Relaxed structures: P21/m ZrS3(001) on Pm-3m BaSnO3(110)

4 cells of ZrS3(001) on 3 of BaSnO3(110), with [010] along [1-11]; the film is strained by −1.8% and −1.8% in the plane and +1.4% along its normal. The learned potential PET-MAD placed the film on the substrate, for up to three pairs of terminations. DFT then relaxed up to 6 Å on each side of the interface, with the rest of the substrate held and the rest of the film rigid, and the same atoms of each slab alone.

The interface (21 Ba, 63 O, 72 S, 21 Sn and 24 Zr atoms), relaxed in r2SCAN+rVV10:
201
Lattice="4.1233 5.8312 0 -8.2465 5.8312 0 0 0 60.48" pbc="T T F"
O -6.184 4.471 7.149
O -2.061 4.47 7.149
O 2.063 4.471 7.149
Ba -4.122 5.684 8.157
Ba 0.001 5.684 8.157
Ba -4.122 11.515 8.157
O 0.001 2.621 8.301
O -4.122 8.452 8.301
O 0.001 8.452 8.301
Sn -2.06 2.974 8.398
Sn 2.063 2.974 8.398
Sn -2.06 8.805 8.398
O -6.185 7.136 9.596
O -2.061 7.136 9.596
O 2.062 7.136 9.596
O -2.065 4.23 9.969
O 2.058 4.23 9.969
O -2.065 10.061 9.969
O -0.001 0.017 11.228
Sn -6.185 5.826 11.232
O -4.124 5.848 11.228
Sn -2.062 5.826 11.232
O -0.001 5.848 11.228
Sn 2.061 5.826 11.232
Ba -0.002 2.889 11.278
Ba -4.126 8.72 11.278
Ba -0.003 8.72 11.278
O -2.062 1.458 12.701
O -6.185 4.373 12.701
O -2.062 4.373 12.701
O 2.062 4.373 12.701
O -6.185 7.289 12.701
O -2.062 7.289 12.701
Ba 0 0 14.159
O -4.123 2.916 14.159
Sn -2.062 2.916 14.159
O 0 2.916 14.159
Sn 2.062 2.916 14.159
Ba -4.123 5.831 14.159
Ba 0 5.831 14.159
O -4.123 8.747 14.159
Sn -2.062 8.747 14.159
O -2.062 1.458 15.616
O -6.185 4.373 15.616
O -2.062 4.373 15.616
O 2.062 4.373 15.616
O -6.185 7.289 15.616
O -2.062 7.289 15.616
O 0 0 17.074
Ba -4.123 2.916 17.074
Ba 0 2.916 17.074
Sn -6.185 5.831 17.074
O -4.123 5.831 17.074
Sn -2.062 5.831 17.074
O 0 5.831 17.074
Sn 2.062 5.831 17.074
Ba -4.123 8.747 17.074
O -2.062 1.458 18.532
O -6.185 4.373 18.532
O -2.062 4.373 18.532
O 2.062 4.373 18.532
O -6.185 7.289 18.532
O -2.062 7.289 18.532
Ba 0 0 19.99
O -4.123 2.916 19.99
Sn -2.062 2.916 19.99
O 0 2.916 19.99
Sn 2.062 2.916 19.99
Ba -4.123 5.831 19.99
Ba 0 5.831 19.99
O -4.123 8.747 19.99
Sn -2.062 8.747 19.99
O -2.062 1.458 21.448
O -6.185 4.373 21.448
O -2.062 4.373 21.448
O 2.062 4.373 21.448
O -6.185 7.289 21.448
O -2.062 7.289 21.448
O 0 0.018 22.909
Ba -0.002 2.892 22.868
Sn -6.184 5.828 22.921
Sn -2.065 5.831 22.919
Sn 2.062 5.833 22.915
O -4.124 5.854 22.907
O -0.002 5.857 22.908
Ba -4.122 8.723 22.874
Ba -0.001 8.727 22.879
O -2.063 4.237 24.165
O 2.059 4.236 24.156
O -2.06 10.076 24.19
O -6.196 7.147 24.538
O -2.057 7.153 24.543
O 2.06 7.161 24.533
Sn -2.057 2.993 25.738
Sn 2.059 2.984 25.721
Sn -2.07 8.8 25.75
O 0 2.669 25.814
O -4.138 8.478 25.804
O 0.008 8.508 25.85
Ba 0 5.735 25.981
Ba -4.115 11.559 25.999
Ba -4.14 5.715 26.068
O 2.065 4.492 26.941
O -6.216 4.431 27.013
O -2.047 4.503 26.959
S 0.115 1.345 29.395
S -4.014 4.25 29.429
S -0.324 6.032 29.435
S -4.503 9.006 29.411
S -2.035 7.219 29.451
S -2.332 3.057 29.553
S -6.416 6.013 29.572
S 2.057 4.345 29.67
Zr -2.189 5.141 31.06
Zr -6.298 8.091 31.101
Zr -0.131 8.076 31.067
Zr -4.238 10.985 31.09
S -0.128 3.698 32.004
S -4.237 6.616 31.996
S 1.941 6.621 32.004
S -2.183 9.526 31.995
S -3.22 3.7 32.963
S -7.34 6.622 32.98
S -1.154 6.608 32.953
S -5.26 9.532 32.994
Zr -1.152 2.241 33.894
Zr -5.275 5.157 33.894
Zr 0.91 5.157 33.894
Zr -3.213 8.072 33.894
S 0.72 3.103 35.484
S -0.961 4.301 35.483
S -3.403 6.019 35.484
S 2.782 6.019 35.484
S -5.085 7.217 35.483
S 1.1 7.217 35.483
S -1.341 8.935 35.484
S -3.023 10.133 35.483
S -0.87 2.046 38.574
S -3.314 3.761 38.56
S -4.993 4.961 38.574
S 1.192 4.961 38.574
S -7.437 6.677 38.56
S -1.252 6.677 38.56
S -2.932 7.877 38.574
S -5.375 9.592 38.56
Zr 1.004 2.9 40.157
Zr -3.119 5.815 40.157
Zr 3.065 5.815 40.157
Zr -1.058 8.731 40.157
S -1.056 4.36 41.075
S -5.18 7.275 41.075
S 1.005 7.275 41.075
S -3.118 10.191 41.075
S -0.025 1.441 42.048
S -4.149 4.357 42.048
S 2.036 4.357 42.048
S -2.087 7.273 42.048
Zr -2.086 2.902 42.967
Zr -6.209 5.817 42.967
Zr -0.025 5.817 42.967
Zr -4.148 8.733 42.967
S -0.214 3.764 44.557
S -1.896 4.962 44.556
S -4.338 6.68 44.557
S 1.847 6.68 44.557
S -6.019 7.878 44.556
S 0.166 7.878 44.556
S -2.276 9.595 44.557
S -3.957 10.793 44.556
S -0.125 1.506 47.633
S -1.804 2.706 47.647
S -4.248 4.422 47.633
S 1.937 4.422 47.633
S -5.928 5.622 47.647
S 0.257 5.622 47.647
S -2.187 7.338 47.633
S -3.866 8.538 47.647
Zr 0.069 3.56 49.231
Zr -4.054 6.476 49.231
Zr 2.131 6.476 49.231
Zr -1.992 9.392 49.231
S -1.991 5.017 50.156
S -6.115 7.933 50.156
S 0.07 7.932 50.156
S -4.053 10.848 50.156
S -0.963 2.103 51.113
S -5.086 5.019 51.113
S 1.099 5.019 51.113
S -3.024 7.934 51.113
Zr -3.024 3.562 52.043
Zr -7.147 6.478 52.043
Zr -0.963 6.478 52.043
Zr -5.086 9.393 52.043
S 1.284 2.704 53.63
S -1.155 4.426 53.641
S -2.84 5.619 53.63
S 3.345 5.619 53.63
S -5.278 7.342 53.641
S 0.906 7.342 53.641
S -0.778 8.535 53.63
S -3.217 10.257 53.641

The strained slab of P21/m ZrS3(001) alone (72 S and 24 Zr atoms), relaxed in r2SCAN+rVV10:
96
Lattice="4.1233 5.8312 0 -8.2465 5.8312 0 0 0 38.4" pbc="T T F"
S 0.045 1.352 7.135
S -2.388 3.071 7.129
S -4.079 4.267 7.135
S 2.106 4.267 7.135
S -6.511 5.987 7.129
S -0.326 5.987 7.129
S -2.017 7.183 7.135
S -4.449 8.902 7.129
Zr -2.2 5.125 8.719
Zr -6.323 8.04 8.719
Zr -0.138 8.04 8.719
Zr -4.261 10.956 8.719
S -0.138 3.667 9.642
S -4.261 6.583 9.642
S 1.923 6.583 9.642
S -2.2 9.498 9.642
S -3.23 3.667 10.612
S -7.353 6.582 10.612
S -1.168 6.582 10.612
S -5.292 9.498 10.612
Zr -1.169 2.208 11.532
Zr -5.292 5.124 11.532
Zr 0.892 5.124 11.532
Zr -3.231 8.04 11.532
S 0.703 3.071 13.122
S -0.979 4.269 13.121
S -3.421 5.986 13.122
S 2.764 5.986 13.122
S -5.102 7.184 13.121
S 1.083 7.184 13.121
S -1.359 8.902 13.122
S -3.04 10.1 13.121
S -0.888 2.013 16.212
S -3.332 3.728 16.198
S -5.011 4.928 16.212
S 1.174 4.928 16.212
S -7.455 6.644 16.198
S -1.27 6.644 16.198
S -2.949 7.844 16.212
S -5.393 9.56 16.198
Zr 0.986 2.867 17.796
Zr -3.137 5.783 17.796
Zr 3.048 5.783 17.796
Zr -1.076 8.698 17.796
S -1.074 4.327 18.714
S -5.197 7.243 18.714
S 0.988 7.243 18.714
S -3.136 10.158 18.714
S -0.043 1.409 19.686
S -4.166 4.324 19.686
S 2.019 4.324 19.686
S -2.105 7.24 19.686
Zr -2.104 2.869 20.606
Zr -6.227 5.785 20.606
Zr -0.042 5.785 20.606
Zr -4.165 8.7 20.606
S -0.232 3.731 22.195
S -1.913 4.93 22.194
S -4.355 6.647 22.195
S 1.83 6.647 22.195
S -6.037 7.845 22.194
S 0.148 7.845 22.194
S -2.294 9.563 22.195
S -3.975 10.761 22.194
S -0.143 1.474 25.271
S -1.822 2.674 25.286
S -4.266 4.389 25.271
S 1.919 4.389 25.271
S -5.945 5.589 25.286
S 0.24 5.589 25.286
S -2.204 7.305 25.271
S -3.884 8.505 25.286
Zr 0.052 3.528 26.869
Zr -4.072 6.443 26.869
Zr 2.113 6.443 26.869
Zr -2.01 9.359 26.869
S -2.009 4.984 27.795
S -6.132 7.9 27.795
S 0.053 7.9 27.795
S -4.071 10.815 27.795
S -0.98 2.07 28.751
S -5.103 4.986 28.751
S 1.081 4.986 28.751
S -3.042 7.901 28.751
Zr -3.042 3.529 29.682
Zr -7.165 6.445 29.682
Zr -0.98 6.445 29.682
Zr -5.103 9.361 29.682
S 1.266 2.671 31.268
S -1.173 4.393 31.279
S -2.857 5.587 31.268
S 3.328 5.587 31.268
S -5.296 7.309 31.279
S 0.889 7.309 31.279
S -0.795 8.502 31.268
S -3.234 10.225 31.279
